Relaxed surfaces of HfNZrC (P4/nmm)

Miller indices refer to the conventional cell with roughly a = 3.3 Å, c = 9.2 Å. A slab's termination, or an adsorbate's site, needn't be the most stable one. Unless it was free, the lattice is the bulk crystal's, which may come from another functional.

A (001) slab (2 C, 2 Hf, 2 N and 2 Zr atoms), relaxed in RPBE:
8
Lattice="3.2854 0 0 0 3.2854 0 0 0 22.0188" pbc="T T F"
N 0.821 0.821 7.507
Zr 2.464 2.464 7.637
C 2.464 2.464 9.799
Hf 0.821 0.821 9.885
Hf 2.464 2.464 12.133
C 0.821 0.821 12.22
Zr 0.821 0.821 14.382
N 2.464 2.464 14.512

A (001) slab with H added as an adsorbate (8 C, 1 H, 8 Hf, 8 N and 8 Zr atoms), relaxed in RPBE with the first 16 atoms held:
33
Lattice="6.5708 0 0 0 6.5708 0 0 0 22.0188" pbc="T T F"
N 0.821 0.821 6.257
N 4.107 0.821 6.257
N 0.821 4.107 6.257
N 4.107 4.107 6.257
Zr 2.464 2.464 6.387
Zr 5.749 2.464 6.387
Zr 2.464 5.749 6.387
Zr 5.749 5.749 6.387
C 2.464 2.464 8.549
C 5.749 2.464 8.549
C 2.464 5.749 8.549
C 5.749 5.749 8.549
Hf 0.821 0.821 8.635
Hf 4.107 0.821 8.635
Hf 0.821 4.107 8.635
Hf 4.107 4.107 8.635
Hf 2.45 2.45 10.905
Hf 5.763 2.45 10.905
Hf 2.45 5.763 10.905
Hf 5.763 5.763 10.905
C 0.821 0.821 10.958
C 4.107 0.821 10.979
C 0.821 4.107 10.979
C 4.107 4.107 10.959
Zr 4.107 4.107 13.123
Zr 4.107 0.821 13.159
N 2.479 2.479 13.23
N 5.734 2.479 13.23
Zr 0.821 4.107 13.159
N 2.479 5.734 13.23
N 5.734 5.734 13.23
Zr 0.821 0.821 13.321
H 0.821 0.821 15.283

A (001) slab with H added as an adsorbate (8 C, 1 H, 8 Hf, 8 N and 8 Zr atoms), relaxed in RPBE with the first 16 atoms held:
33
Lattice="6.5708 0 0 0 6.5708 0 0 0 22.0188" pbc="T T F"
N 0.821 0.821 6.257
N 4.107 0.821 6.257
N 0.821 4.107 6.257
N 4.107 4.107 6.257
Zr 2.464 2.464 6.387
Zr 5.749 2.464 6.387
Zr 2.464 5.749 6.387
Zr 5.749 5.749 6.387
C 2.464 2.464 8.549
C 5.749 2.464 8.549
C 2.464 5.749 8.549
C 5.749 5.749 8.549
Hf 0.821 0.821 8.635
Hf 4.107 0.821 8.635
Hf 0.821 4.107 8.635
Hf 4.107 4.107 8.635
Hf 2.446 2.464 10.899
Hf 5.768 2.464 10.899
Hf 2.455 5.749 10.904
Hf 5.759 5.749 10.904
C 0.821 0.82 11.007
C 4.107 0.825 10.951
C 0.821 4.108 11.007
C 4.107 4.103 10.951
Zr 4.107 0.814 13.109
Zr 4.107 4.114 13.109
N 2.571 5.749 13.131
N 5.643 5.749 13.131
Zr 0.821 0.773 13.255
N 2.449 2.464 13.28
N 5.764 2.464 13.28
Zr 0.821 4.155 13.255
H 0.821 5.749 14.801
